Relaxed structures: P4mm BaTiO3(110) on Fm-3m Mg2Si(110)

4 cells of BaTiO3(110) on 3 of Mg2Si(110), with [001] along [1-1-2]; the film is strained by −2.6% and −4.1% in the plane and +2.6% along its normal. The learned potential PET-MAD placed the film on the substrate, for up to three pairs of terminations. DFT then relaxed up to 6 Å on each side of the interface, with the rest of the substrate held and the rest of the film rigid, and the same atoms of each slab alone.

The interface (28 Ba, 60 Mg, 84 O, 30 Si and 28 Ti atoms), relaxed in r2SCAN+rVV10:
230
Lattice="4.4702 6.3218 0 -8.9404 6.3218 0 0 0 56" pbc="T T F"
Si -2.237 3.16 7.221
Si 2.233 3.16 7.221
Si -2.237 9.482 7.221
Mg -0.001 1.705 7.336
Mg -4.471 4.61 7.341
Mg -0.001 4.61 7.341
Mg -4.471 8.026 7.336
Mg -0.001 8.026 7.336
Mg -4.471 10.932 7.341
Si 0.001 0.001 9.438
Si -4.469 6.322 9.438
Si 0.001 6.322 9.438
Mg -2.234 1.607 9.459
Mg -2.233 4.716 9.46
Mg 2.237 4.716 9.46
Mg -6.704 7.928 9.459
Mg -2.234 7.928 9.459
Mg -2.234 11.038 9.46
Mg 0 1.58 11.711
Si -2.235 3.161 11.711
Si 2.235 3.161 11.711
Mg -4.47 4.741 11.711
Mg 0 4.741 11.711
Mg -4.47 7.902 11.711
Mg 0 7.902 11.711
Si -2.235 9.483 11.711
Mg -4.47 11.063 11.711
Si 0 0 13.946
Mg -2.235 1.58 13.946
Mg -6.705 4.741 13.946
Mg -2.235 4.741 13.946
Mg 2.235 4.741 13.946
Si -4.47 6.322 13.946
Si 0 6.322 13.946
Mg -6.705 7.902 13.946
Mg -2.235 7.902 13.946
Mg 0 1.58 16.181
Si -2.235 3.161 16.181
Si 2.235 3.161 16.181
Mg -4.47 4.741 16.181
Mg 0 4.741 16.181
Mg -4.47 7.902 16.181
Mg 0 7.902 16.181
Si -2.235 9.483 16.181
Mg -4.47 11.063 16.181
Si 0 0 18.417
Mg -2.235 1.58 18.417
Mg -6.705 4.741 18.417
Mg -2.235 4.741 18.417
Mg 2.235 4.741 18.417
Si -4.47 6.322 18.417
Si 0 6.322 18.417
Mg -6.705 7.902 18.417
Mg -2.235 7.902 18.417
Mg 0 1.58 20.652
Si -2.235 3.161 20.652
Si 2.235 3.161 20.652
Mg -4.47 4.741 20.652
Mg 0 4.741 20.652
Mg -4.47 7.902 20.652
Mg 0 7.902 20.652
Si -2.235 9.483 20.652
Mg -4.47 11.063 20.652
Mg -2.203 4.743 22.866
Mg 2.241 4.748 22.866
Si -4.449 6.341 22.886
Si -0.007 6.318 22.865
Si 4.462 6.322 22.903
Mg -6.713 7.911 22.888
Mg -2.199 7.929 22.875
Mg 2.214 7.886 22.881
Mg -2.274 11.077 22.897
Mg -4.486 4.622 24.923
Mg 0.024 1.562 25.125
Si -2.256 3.083 25.128
Si 2.237 3.216 25.058
Mg 0.087 4.713 25.096
Mg -4.418 8.019 25.073
Mg -0.105 7.816 25.167
Si -2.199 9.509 25.161
Mg -4.494 11.086 25.227
Mg -2.335 5.167 26.73
Mg -6.538 4.923 27.201
Mg 2.245 7.688 27.242
Mg -6.798 8.065 27.201
Si -0.09 6.196 27.34
Si -4.477 6.623 27.271
Si -8.841 6.252 27.475
Mg 2.301 4.722 27.763
Mg -1.949 8.257 27.966
O -3.708 7.39 28.67
O -6.6 9.276 28.749
O -1.781 10.147 28.764
O -2.135 1.517 29.162
O 2.497 5.198 30.053
Ba -4.18 9.951 30.081
O -4.137 5.137 30.182
Ba -6.43 6.753 30.202
Ti 3.522 6.897 30.215
O -1.807 8.174 30.239
O 0.305 2.055 30.302
Ba -1.882 3.675 30.332
Ti 1.509 3.516 30.412
Ba 0.336 6.751 30.444
Ti -0.855 9.969 30.412
Ti -3.104 6.788 30.468
O 0.328 4.41 31.64
O -4.187 7.579 31.638
O 0.353 9.131 31.636
O -1.941 10.685 31.627
O -4.147 12.242 31.576
O -1.972 5.95 31.728
O -6.347 9.145 31.661
O 2.578 7.514 31.781
O -1.907 3.593 33.132
O -6.388 6.757 33.06
O -4.153 9.906 33.098
Ba 0.29 2.017 33.171
Ba -4.189 5.172 33.234
Ti -0.84 5.201 33.247
Ba 2.54 5.196 33.177
O 0.306 6.76 33.17
Ba -1.929 8.361 33.223
Ti 1.422 8.356 33.224
Ti -3.135 11.553 33.157
Ti -5.303 8.364 33.256
O -4.167 12.299 34.528
O 0.304 4.39 34.608
O -1.935 5.969 34.578
O -4.173 7.554 34.599
O 2.536 7.56 34.63
O -6.393 9.126 34.561
O 0.312 9.142 34.563
O -1.939 10.721 34.599
O 0.346 2.002 36.074
Ba -1.956 3.615 36.07
Ti 1.339 3.643 36.067
O -4.124 5.163 36.074
O 2.581 5.163 36.074
Ba -6.426 6.776 36.07
Ti -3.131 6.804 36.067
Ba 0.279 6.776 36.07
Ti 3.574 6.804 36.067
O -1.889 8.324 36.074
Ba -4.191 9.937 36.07
Ti -0.896 9.965 36.067
O 0.334 4.374 37.491
O -1.902 5.954 37.545
O -4.137 7.535 37.491
O 2.569 7.535 37.491
O -6.372 9.115 37.545
O 0.333 9.115 37.545
O -1.902 10.696 37.491
O -4.137 12.276 37.545
Ba 0.279 2.035 38.955
O -1.889 3.583 38.959
Ba -4.191 5.196 38.955
Ti -0.896 5.224 38.952
Ba 2.514 5.196 38.955
O -6.359 6.743 38.959
O 0.346 6.743 38.959
Ti -5.367 8.385 38.952
Ba -1.956 8.357 38.955
Ti 1.339 8.385 38.952
O -4.124 9.904 38.959
Ti -3.132 11.546 38.952
O 0.333 4.374 40.43
O -1.902 5.955 40.376
O -4.137 7.535 40.43
O 2.568 7.534 40.43
O -6.372 9.116 40.376
O 0.333 9.116 40.376
O -1.902 10.695 40.43
O -4.137 12.277 40.376
O 0.346 2.002 41.845
Ba -1.956 3.615 41.84
Ti 1.339 3.643 41.837
O -4.124 5.163 41.845
O 2.581 5.163 41.845
Ba -6.426 6.776 41.84
Ti -3.131 6.804 41.837
Ba 0.279 6.776 41.84
Ti 3.574 6.804 41.837
O -1.889 8.324 41.845
Ba -4.191 9.937 41.84
Ti -0.896 9.965 41.837
O 0.334 4.374 43.261
O -1.902 5.954 43.315
O -4.137 7.535 43.261
O 2.569 7.535 43.261
O -6.372 9.115 43.315
O 0.333 9.115 43.315
O -1.902 10.696 43.261
O -4.137 12.276 43.315
Ba 0.287 2.032 44.69
O -1.899 3.583 44.735
Ba -4.184 5.193 44.69
Ti -0.904 5.237 44.746
Ba 2.522 5.193 44.69
O -6.369 6.744 44.735
O 0.336 6.744 44.735
Ti -5.374 8.398 44.746
Ba -1.949 8.353 44.69
Ti 1.331 8.398 44.746
O -4.134 9.905 44.735
Ti -3.139 11.559 44.746
O 0.336 4.37 46.125
O -4.135 7.531 46.125
O 2.571 7.531 46.125
O -1.899 10.692 46.125
O -1.851 5.919 46.199
O -6.321 9.08 46.199
O 0.384 9.08 46.199
O -4.086 12.241 46.199
Ti 1.259 3.718 47.527
Ti -3.212 6.879 47.527
Ti 3.494 6.879 47.527
Ti -0.977 10.04 47.527
O 0.438 1.931 47.646
O -4.032 5.092 47.646
O 2.673 5.092 47.646
O -1.797 8.252 47.646
Ba -1.928 3.603 47.773
Ba -6.399 6.763 47.773
Ba 0.307 6.763 47.773
Ba -4.163 9.924 47.773
O 0.291 4.405 48.817
O -4.179 7.566 48.817
O 2.526 7.566 48.817
O -1.944 10.727 48.817

The strained slab of P4mm BaTiO3(110) alone (28 Ba, 84 O and 28 Ti atoms), relaxed in r2SCAN+rVV10:
140
Lattice="4.4702 6.3218 0 -8.9404 6.3218 0 0 0 33.6" pbc="T T F"
O 0.273 4.42 6.948
O -4.197 7.581 6.948
O 2.509 7.581 6.948
O -1.962 10.742 6.948
Ba -1.938 3.612 8.005
Ba -6.408 6.773 8.005
Ba 0.298 6.773 8.005
Ba -4.173 9.934 8.005
O 0.428 1.94 8.111
O -4.043 5.101 8.111
O 2.663 5.101 8.111
O -1.808 8.262 8.111
Ti 1.251 3.728 8.221
Ti -3.22 6.889 8.221
Ti 3.486 6.889 8.221
Ti -0.985 10.05 8.221
O 0.332 4.378 9.636
O -1.859 5.928 9.559
O -4.138 7.539 9.636
O 2.568 7.539 9.636
O -6.329 9.089 9.559
O 0.376 9.089 9.559
O -1.903 10.7 9.636
O -4.094 12.249 9.559
O -1.907 3.592 11.023
Ti -0.903 5.247 11.017
O -6.377 6.753 11.023
O 0.328 6.753 11.023
Ti -5.374 8.408 11.017
Ti 1.332 8.408 11.017
O -4.142 9.914 11.023
Ti -3.139 11.568 11.017
Ba 0.286 2.037 11.051
Ba -4.184 5.198 11.051
Ba 2.522 5.198 11.051
Ba -1.949 8.359 11.051
O -1.919 5.971 12.431
O -6.389 9.132 12.431
O 0.316 9.132 12.431
O -4.154 12.293 12.431
O 0.324 4.386 12.505
O -4.147 7.546 12.505
O 2.559 7.546 12.505
O -1.912 10.707 12.505
O 0.34 2.01 13.917
Ba -1.963 3.624 13.913
Ti 1.332 3.652 13.91
O -4.131 5.171 13.917
O 2.575 5.171 13.917
Ba -6.433 6.785 13.913
Ti -3.138 6.813 13.91
Ba 0.272 6.785 13.913
Ti 3.567 6.813 13.91
O -1.896 8.332 13.917
Ba -4.198 9.945 13.913
Ti -0.903 9.973 13.91
O 0.327 4.383 15.334
O -4.143 7.544 15.334
O 2.562 7.544 15.334
O -1.908 10.705 15.334
O -1.908 5.963 15.388
O -6.379 9.123 15.388
O 0.327 9.123 15.388
O -4.144 12.284 15.388
Ba 0.272 2.043 16.798
O -1.896 3.591 16.802
Ba -4.198 5.204 16.798
Ti -0.903 5.232 16.795
Ba 2.508 5.204 16.798
O -6.366 6.752 16.802
O 0.34 6.752 16.802
Ti -5.373 8.393 16.795
Ba -1.963 8.365 16.798
Ti 1.332 8.393 16.795
O -4.131 9.913 16.802
Ti -3.138 11.554 16.795
O -1.908 5.963 18.219
O -6.378 9.124 18.219
O 0.327 9.124 18.219
O -4.143 12.285 18.219
O 0.327 4.382 18.273
O -4.144 7.543 18.273
O 2.562 7.543 18.273
O -1.908 10.704 18.273
O 0.34 2.01 19.688
Ba -1.963 3.624 19.683
Ti 1.332 3.652 19.68
O -4.131 5.171 19.688
O 2.575 5.171 19.688
Ba -6.433 6.785 19.683
Ti -3.138 6.813 19.68
Ba 0.272 6.785 19.683
Ti 3.567 6.813 19.68
O -1.896 8.332 19.688
Ba -4.198 9.945 19.683
Ti -0.903 9.973 19.68
O 0.327 4.383 21.104
O -4.143 7.544 21.104
O 2.562 7.544 21.104
O -1.908 10.705 21.104
O -1.908 5.963 21.158
O -6.379 9.123 21.158
O 0.327 9.123 21.158
O -4.144 12.284 21.158
Ba 0.28 2.04 22.533
Ba -4.19 5.201 22.533
Ba 2.515 5.201 22.533
Ba -1.955 8.362 22.533
O -1.905 3.592 22.577
Ti -0.91 5.246 22.589
O -6.375 6.753 22.577
O 0.33 6.753 22.577
Ti -5.38 8.407 22.589
Ti 1.325 8.407 22.589
O -4.14 9.914 22.577
Ti -3.145 11.568 22.589
O 0.329 4.378 23.968
O -1.857 5.927 24.042
O -4.141 7.539 23.968
O 2.564 7.539 23.968
O -6.327 9.088 24.042
O 0.378 9.088 24.042
O -1.906 10.7 23.968
O -4.092 12.249 24.042
Ti 1.252 3.727 25.37
Ti -3.218 6.888 25.37
Ti 3.487 6.888 25.37
Ti -0.983 10.049 25.37
O 0.431 1.939 25.489
O -4.039 5.1 25.489
O 2.667 5.1 25.489
O -1.804 8.261 25.489
Ba -1.935 3.611 25.616
Ba -6.405 6.772 25.616
Ba 0.3 6.772 25.616
Ba -4.17 9.933 25.616
O 0.285 4.413 26.66
O -4.185 7.574 26.66
O 2.52 7.574 26.66
O -1.95 10.735 26.66
